Relaxed structures from a DFT study of interstitial H near the interface of amorphous Al2O3 on amorphous InGaZn4O7

They can include metastable forms and reference structures, such as a clean host or a free molecule. Learned potentials proposed many of the starting structures, and made any amorphous part.

A periodic cell (Al52Ga11HIn11O155Zn44, charge -1), relaxed in r2SCAN:
274
Lattice="11 0 0 0 11 0 0 0 25.5228" pbc="T T T"
O 2.189 0.348 -0.001
Zn 3.609 4.444 0.036
Al 3.633 1.374 0.053
Zn 0.559 1.346 0.198
O 5.566 3.966 0.164
O 8.568 7.766 0.154
Al 10.692 4.609 0.343
Zn 2.26 6.988 0.362
Zn 10.523 7.935 0.438
Zn 5.09 8.641 0.36
Ga 6.657 0.516 0.509
In 7.554 5.821 0.642
O 7.023 9.75 0.575
O 3.213 8.86 0.785
Zn 8.631 2.307 1.425
O 2.996 5.626 1.44
O 6.004 7.209 1.411
O 3.981 1.88 1.711
O 10.43 1.557 1.827
O 6.887 1.369 2.122
O 7.776 3.983 2.058
O 10.858 4.49 2.133
O 0.869 7.621 2.094
In 7.751 8.454 2.104
In 5.719 3.207 2.272
Zn 4.467 6.532 2.388
O 8.676 6.598 2.547
Zn 1.357 5.722 2.582
Zn 2.368 8.905 2.631
Zn 10.741 10.894 2.803
O 9.543 9.369 2.932
Ga 3.054 0.954 3.048
O 1.682 10.684 3.015
Zn 0.335 2.787 3.152
O 4.87 4.881 3.316
Zn 10.481 7.691 3.541
In 8.947 4.824 3.635
O 3.79 7.91 3.629
O 6.944 9.579 3.634
Zn 6.302 0.625 3.85
O 2.161 2.436 3.787
O 4.402 10.986 3.824
O 5.504 2.52 4.37
O 1.953 5.46 4.443
Zn 5.276 8.935 4.45
Ga 8.639 10.011 4.58
O 10.199 3.354 4.693
In 3.425 3.838 4.662
O 10.275 0.156 4.783
Zn 5.732 5.744 4.835
O 0.907 8.355 4.865
O 9.963 6.279 5.022
Zn 2.598 7.302 5.086
O 7.662 0.424 5.347
O 7.561 5.017 5.27
Zn 0.973 10.288 5.289
O 6.337 7.378 5.572
Zn 4.285 0.492 5.707
In 0.383 4.804 5.746
O 8.923 8.612 5.739
Zn 9.43 1.566 5.902
Ga 8.113 6.855 5.909
O 4.642 4.654 6.09
O 2.438 0.213 6.186
In 6.449 3.226 6.173
O 5.072 9.745 6.203
O 1.849 3.558 6.639
In 10.72 7.907 6.625
O 3.254 7.721 6.843
Zn 6.65 10.785 6.913
O 5.391 1.442 7.029
Zn 1.531 1.632 7.022
O 8.195 2.453 7.123
Zn 5.361 8.155 7.27
O 0.579 6.132 7.429
O 0.741 9.506 7.417
Zn 2.802 9.577 7.439
O 10.709 1.466 7.568
O 8.766 6.906 7.714
Zn 4.674 5.1 7.977
O 6.24 4.018 8.193
Zn 2.35 6.763 8.227
O 6.757 9.569 8.41
Zn 9.705 2.848 8.522
Ga 1.984 3.802 8.511
O 5.58 6.737 8.539
Zn 4.235 1.153 8.571
Zn 0.049 10.835 8.638
Zn 6.982 2.33 8.782
O 2.555 2.078 8.869
Zn 7.285 5.6 8.864
Zn 10.239 5.688 8.95
O 3.846 10.266 8.939
O 3.109 5.101 9.115
In 8.354 8.487 9.195
O 8.779 4.443 9.306
O 0.391 3.966 9.38
O 9.521 10.133 9.673
O 2.311 7.729 9.833
O 5.683 1.357 9.918
O 8.555 2.009 10.033
Zn 5.678 10.189 10.063
O 10.394 7.135 10.227
O 1.169 10.939 10.246
O 7.509 7.027 10.405
Zn 5.506 7.247 10.409
In 2.835 9.57 10.726
Ga 8.552 0.351 10.811
In 2.145 1.655 10.987
Ga 1.038 7.24 11.046
Ga 8.414 3.63 11.089
Zn 3.446 5.07 11.23
O 6.584 3.868 11.287
O 4.757 8.803 11.271
O 7.18 10.3 11.295
Ga 5.389 2.436 11.378
Zn 0.43 4.329 11.351
Zn 10.776 9.977 11.423
O 3.685 3.147 11.45
Zn 8.955 6.898 11.732
O 9.627 4.872 11.776
O 3.47 0.269 11.851
O 4.914 6.105 11.937
O 1.686 5.73 11.985
O 1.155 8.781 12.039
O 9.763 0.417 12.171
O 0.731 2.616 12.172
O 9.324 8.64 12.59
Zn 6.427 5.23 12.739
O 8.422 2.602 12.838
Zn 4.712 7.791 13.025
Zn 7.669 9.573 13.025
O 5.62 1.598 13.093
Ga 10.167 1.958 13.164
Al 4.147 0.462 13.45
O 8.006 6.124 13.494
Zn 9.688 5.183 13.727
Zn 10.893 8.548 13.691
O 2.958 7.484 13.849
Al 1.923 6.033 13.996
Ga 7.091 2.382 14.095
Zn 4.292 3.233 14.119
O 0.147 6.6 14.076
O 6.381 8.224 14.109
Zn 1.582 2.579 14.183
O 2.687 4.388 14.199
O 3.234 1.602 14.341
O 6.16 4.046 14.318
O 0.219 1.143 14.388
O 10.456 3.603 14.384
O 4.192 9.908 14.373
O 7.039 10.596 14.564
O 1.134 9.54 14.834
Al 7.662 7.202 14.857
Al 2.77 8.861 14.935
Al 5.752 9.567 15.342
O 9.232 7.67 15.596
Al 0.253 10.909 15.576
O 7.747 1.82 15.712
O 1.636 5.964 15.885
O 9.593 10.36 15.904
Al 7.974 0.063 15.979
O 4.303 5.699 15.975
Al 10.96 6.754 15.953
Al 10.698 3.716 16.106
Al 2.85 4.506 16.115
Al 5.86 4.747 16.058
O 1.454 3.219 16.242
O 4.597 3.225 16.167
O 6.878 6.354 16.173
H 5.25 8.399 16.423
O 10.005 5.34 16.505
O 2.934 8.324 16.581
O 5.431 0.051 16.651
O 7.42 9.109 16.868
O 7.346 4.082 16.998
Al 9.365 8.904 16.952
O 0.833 0.5 17.054
Al 4.837 1.743 17.096
O 0.099 8.143 17.151
O 9.818 2.797 17.273
Al 3.523 6.588 17.383
Al 1.585 1.947 17.507
Al 8.478 5.338 17.491
Al 7.929 2.397 17.553
Al 6.454 7.577 17.651
O 7.807 0.398 17.794
O 3.27 1.473 17.902
O 3.022 4.791 17.882
Al 1.714 8.599 17.865
Al 6.284 10.385 18.105
O 6.101 2.325 18.234
O 5.058 6.61 18.37
O 7.776 6.641 18.491
O 2.409 7.201 18.645
O 9.436 9.563 18.687
O 2.188 10.017 18.821
O 1.093 2.946 18.893
O 5.95 8.872 18.959
Al 10.186 3.144 19.115
O 9.208 4.663 19.067
Al 3.343 0.29 19.222
Al 9.007 0.268 19.295
O 8.782 2.036 19.276
O 5.112 0.154 19.399
Al 2.47 4.179 19.398
Al 5.72 3.155 19.713
O 6.458 4.75 20.031
Al 5.211 6.008 20.02
Al 9.984 8.585 20.018
O 3.911 3.173 20.073
O 1.173 5.294 20.085
Al 8.189 5.694 20.094
O 0.712 8.433 20.124
O 10.709 0.311 20.29
Al 2.065 6.966 20.339
O 9.278 7.095 20.429
Al 1.198 10.158 20.414
Al 5.041 8.723 20.51
O 7.746 10.858 20.56
O 3.611 5.665 20.651
O 2.474 0.427 20.774
Al 6.108 0.429 20.946
O 10.581 3.087 20.965
O 3.312 8.402 20.97
O 5.872 7.243 21.137
O 5.87 2.156 21.165
Al 0.629 4.388 21.453
O 9.554 9.248 21.647
Al 10.759 1.487 21.68
O 5.321 10.005 21.678
Al 4.195 2.703 21.831
O 8.421 5.589 21.997
O 2.247 3.769 22.08
O 1.848 6.674 22.144
Al 9.042 7.343 22.162
Al 8.416 10.522 22.221
O 0.988 10.074 22.363
O 9.249 1.169 22.532
Al 3.327 5.393 22.505
Al 2.367 0.344 22.565
Al 2.982 8.124 22.738
O 3.96 1.194 22.766
O 4.724 4.134 22.817
O 1.086 1.639 22.949
O 6.833 0.388 22.971
O 10.832 4.845 22.984
Al 5.99 7.28 23.035
O 7.648 7.993 22.977
O 4.231 6.895 23.152
Al 8.985 4.625 23.32
O 10.445 7.524 23.265
O 7.576 3.427 23.384
Al 10.623 9.344 23.358
Al 5.072 10.593 23.392
Al 7.909 1.709 23.545
O 3.276 9.884 23.502
Al 0.834 6.396 23.661
Al 1.678 3.296 23.8
O 8.966 9.988 23.897
Al 6.063 4.268 23.971
O 2.312 5.138 24.099
O 5.778 8.908 24.094
O 6.556 5.933 24.166
O 1.95 7.902 24.226
Al 7.713 8.912 24.547
O 3.054 2.776 24.784
Al 2.127 9.6 25.015
O 5.061 0.442 25.084
O 0.42 3.186 25.121
O 9.089 4.763 25.112
O 0.301 9.572 25.084
O 8.013 1.511 25.271
O 0.354 6.179 25.429

A periodic cell (Al52Ga11HIn11O155Zn44, charge -1), relaxed in r2SCAN:
274
Lattice="11 0 0 0 11 0 0 0 25.5228" pbc="T T T"
Al 3.618 1.356 0.027
Zn 3.545 4.382 0.069
Zn 0.55 1.33 0.245
O 5.491 3.871 0.16
O 8.561 7.755 0.174
Al 10.678 4.565 0.352
Zn 2.209 7.002 0.443
Zn 5.078 8.637 0.411
Ga 6.628 0.496 0.529
Zn 10.499 7.889 0.49
O 7.002 9.728 0.593
In 7.553 5.801 0.698
O 3.196 8.868 0.8
Zn 8.6 2.297 1.447
O 2.977 5.595 1.44
O 5.99 7.2 1.427
O 3.933 1.866 1.682
O 10.397 1.532 1.822
O 6.853 1.362 2.127
O 7.714 3.966 2.055
O 10.843 4.452 2.131
O 0.873 7.592 2.077
In 7.734 8.437 2.152
In 5.663 3.18 2.302
Zn 4.455 6.499 2.4
O 8.65 6.559 2.526
Zn 1.342 5.661 2.606
Zn 2.359 8.9 2.67
Zn 10.703 10.886 2.824
O 9.535 9.33 2.991
O 1.662 10.684 2.996
Ga 3.041 0.951 3.052
Zn 0.308 2.759 3.18
O 4.851 4.857 3.34
Zn 10.513 7.673 3.539
In 8.913 4.796 3.635
O 3.795 7.901 3.623
O 6.959 9.576 3.688
Zn 6.338 0.591 3.846
O 2.143 2.429 3.785
O 4.413 10.955 3.77
O 5.423 2.458 4.438
Zn 5.221 9.003 4.446
O 1.916 5.474 4.467
O 10.152 3.341 4.701
In 3.382 3.847 4.716
Ga 8.663 10.008 4.655
O 10.291 0.157 4.808
Zn 5.729 5.786 4.825
O 0.965 8.41 4.814
O 9.917 6.358 5.013
Zn 2.615 7.277 5.086
Zn 1.064 10.364 5.218
O 7.542 5.018 5.268
O 7.676 0.451 5.365
Zn 4.367 0.688 5.623
O 6.364 7.419 5.567
In 0.322 4.829 5.775
Zn 9.427 1.627 5.882
Ga 8.141 6.866 5.907
O 8.913 8.687 5.934
O 2.514 0.337 6.111
O 4.665 4.692 6.093
In 6.454 3.281 6.189
O 5.005 9.824 6.219
O 1.873 3.608 6.633
In 10.815 8.019 6.578
O 3.306 7.74 6.823
Zn 1.514 1.688 6.95
Zn 6.635 10.828 6.912
O 5.445 1.496 7.094
O 8.193 2.492 7.161
Zn 5.378 8.165 7.217
Zn 2.985 9.682 7.285
O 0.575 6.227 7.439
O 0.889 9.57 7.406
O 10.717 1.523 7.571
O 8.664 6.791 7.74
Zn 4.68 5.176 7.949
Zn 2.34 6.862 8.206
O 6.222 4.06 8.254
O 6.733 9.643 8.433
Zn 9.682 2.906 8.507
Ga 1.965 3.861 8.491
Zn 4.223 1.228 8.562
O 5.579 6.8 8.56
Zn 0.067 10.867 8.563
Zn 6.949 2.341 8.777
Zn 7.282 5.633 8.835
O 2.561 2.153 8.896
Zn 10.225 5.741 8.894
O 3.865 10.339 8.937
In 8.335 8.48 9.034
O 3.107 5.155 9.092
O 0.397 4.027 9.415
O 8.78 4.488 9.381
O 9.5 10.129 9.616
O 2.412 7.692 9.9
O 5.629 1.456 9.982
O 8.547 2.05 10.079
Zn 5.665 10.262 10.057
O 10.421 7.158 10.232
O 1.137 10.973 10.226
O 7.525 7.126 10.425
Zn 5.546 7.35 10.405
Ga 8.515 0.341 10.72
In 2.824 9.629 10.651
In 2.104 1.72 10.928
Zn 3.491 5.247 11.039
Ga 1.058 7.263 11.03
Ga 8.405 3.698 11.091
Zn 0.368 4.401 11.35
O 4.737 8.882 11.277
Zn 10.743 9.908 11.264
Ga 5.331 2.534 11.421
O 6.598 3.888 11.45
O 7.115 10.423 11.358
O 3.629 3.294 11.569
Zn 8.973 6.955 11.702
O 3.421 0.348 11.824
O 9.581 4.956 11.861
O 1.664 5.78 12.041
O 4.934 6.162 11.951
O 1.161 8.822 12.014
O 9.713 0.306 12.126
O 0.671 2.637 12.157
O 9.346 8.623 12.668
Zn 6.438 5.312 12.807
O 8.517 2.673 12.949
Ga 10.16 1.829 12.993
H 2.975 4.114 13.014
Zn 4.719 7.864 12.971
Zn 7.72 9.612 12.991
O 5.58 1.653 13.192
Al 4.05 0.536 13.418
Zn 10.989 8.664 13.648
O 7.97 6.196 13.668
Zn 9.635 5.251 13.796
O 2.804 4.438 13.935
Al 1.934 6.102 13.942
O 2.992 7.534 13.882
Ga 7.15 2.402 14.128
O 6.326 8.357 14.105
Zn 1.449 2.655 14.174
O 0.212 6.787 14.218
O 3.101 1.673 14.294
Zn 4.414 3.096 14.281
O 6.196 4.048 14.411
O 4.203 10.012 14.366
O 0.043 1.282 14.458
O 10.784 3.942 14.452
O 7.21 10.675 14.614
O 1.245 9.68 14.813
Al 2.842 8.925 14.935
Al 7.548 7.333 14.97
Al 5.786 9.786 15.252
Al 0.342 0.014 15.559
O 7.826 1.899 15.806
O 1.774 5.822 15.852
O 8.989 7.832 15.882
Al 8.131 0.18 16.003
O 4.31 5.655 16.043
Al 0.223 6.728 16.012
O 9.712 10.409 15.98
Al 5.931 4.827 16.081
Al 10.889 3.9 16.17
O 6.732 6.439 16.229
O 1.598 3.223 16.279
O 4.553 3.235 16.256
Al 2.995 4.409 16.309
O 5.333 0.185 16.579
O 3.157 8.363 16.579
O 10.165 5.499 16.684
O 6.321 8.922 16.713
O 7.442 4.219 16.985
O 0.355 8.195 17.039
Al 9.732 8.948 16.98
O 0.91 0.538 17.058
Al 4.863 1.77 17.2
O 9.913 2.969 17.241
Al 8.016 2.592 17.512
Al 3.567 6.529 17.465
Al 1.64 1.972 17.57
Al 8.623 5.385 17.602
O 7.743 10.975 17.743
Al 6.443 7.477 17.803
Al 1.919 8.661 17.841
O 3.299 1.519 17.997
O 3.062 4.778 18.027
Al 6.086 10.248 17.999
O 6.216 2.372 18.222
O 5.057 6.559 18.465
O 7.804 6.617 18.575
O 2.425 7.21 18.638
O 9.508 9.419 18.679
O 2.231 10.039 18.848
O 1.118 2.943 18.944
O 8.84 1.89 19.036
Al 10.23 3.083 19.112
O 9.171 4.57 19.145
O 5.991 8.823 19.099
Al 8.954 0.131 19.235
O 5.119 0.157 19.348
Al 3.352 0.323 19.3
Al 2.523 4.193 19.587
Al 5.778 3.101 19.748
O 3.978 3.101 20.126
O 6.469 4.701 20.071
O 1.114 5.316 20.08
Al 5.197 5.926 20.113
Al 10.008 8.498 20.083
Al 8.18 5.632 20.189
O 0.736 8.415 20.151
O 10.687 0.258 20.27
Al 2.016 6.971 20.352
O 9.352 6.985 20.488
Al 1.182 10.145 20.452
O 3.568 5.574 20.648
Al 5.053 8.631 20.592
O 7.779 10.815 20.559
O 2.458 0.4 20.82
Al 6.136 0.342 20.914
O 10.525 3.034 20.944
O 3.319 8.326 20.985
O 5.949 2.075 21.168
O 5.87 7.15 21.206
Al 0.535 4.388 21.436
O 9.522 9.187 21.65
Al 10.746 1.438 21.679
O 5.304 9.974 21.67
Al 4.301 2.618 21.867
O 2.166 3.782 22.008
O 8.355 5.558 22.045
O 1.831 6.651 22.152
Al 9.031 7.302 22.215
Al 8.423 10.485 22.24
O 0.945 10.069 22.382
O 9.237 1.135 22.532
Al 3.278 5.331 22.527
Al 2.352 0.316 22.62
O 3.981 1.133 22.765
O 4.717 4.087 22.807
Al 2.978 8.062 22.772
O 1.077 1.628 22.914
O 6.841 0.319 22.972
O 10.761 4.824 22.97
O 7.631 7.951 23.017
Al 5.98 7.214 23.114
O 4.216 6.818 23.162
O 10.444 7.497 23.283
O 7.539 3.375 23.395
Al 8.933 4.587 23.366
Al 10.622 9.306 23.416
Al 5.069 10.54 23.405
O 3.262 9.83 23.486
Al 7.896 1.66 23.564
Al 0.824 6.358 23.687
Al 1.642 3.262 23.768
O 8.967 9.952 23.906
Al 6.029 4.214 24.02
O 2.263 5.076 24.077
O 5.748 8.861 24.11
O 6.544 5.872 24.213
O 1.95 7.853 24.25
Al 7.705 8.891 24.582
O 3.042 2.741 24.717
Al 2.117 9.565 25.029
O 5.045 0.406 25.077
O 0.401 3.153 25.097
O 9.065 4.72 25.135
O 0.298 9.521 25.112
O 7.996 1.469 25.282
O 2.167 0.338 25.419
O 0.331 6.136 25.432
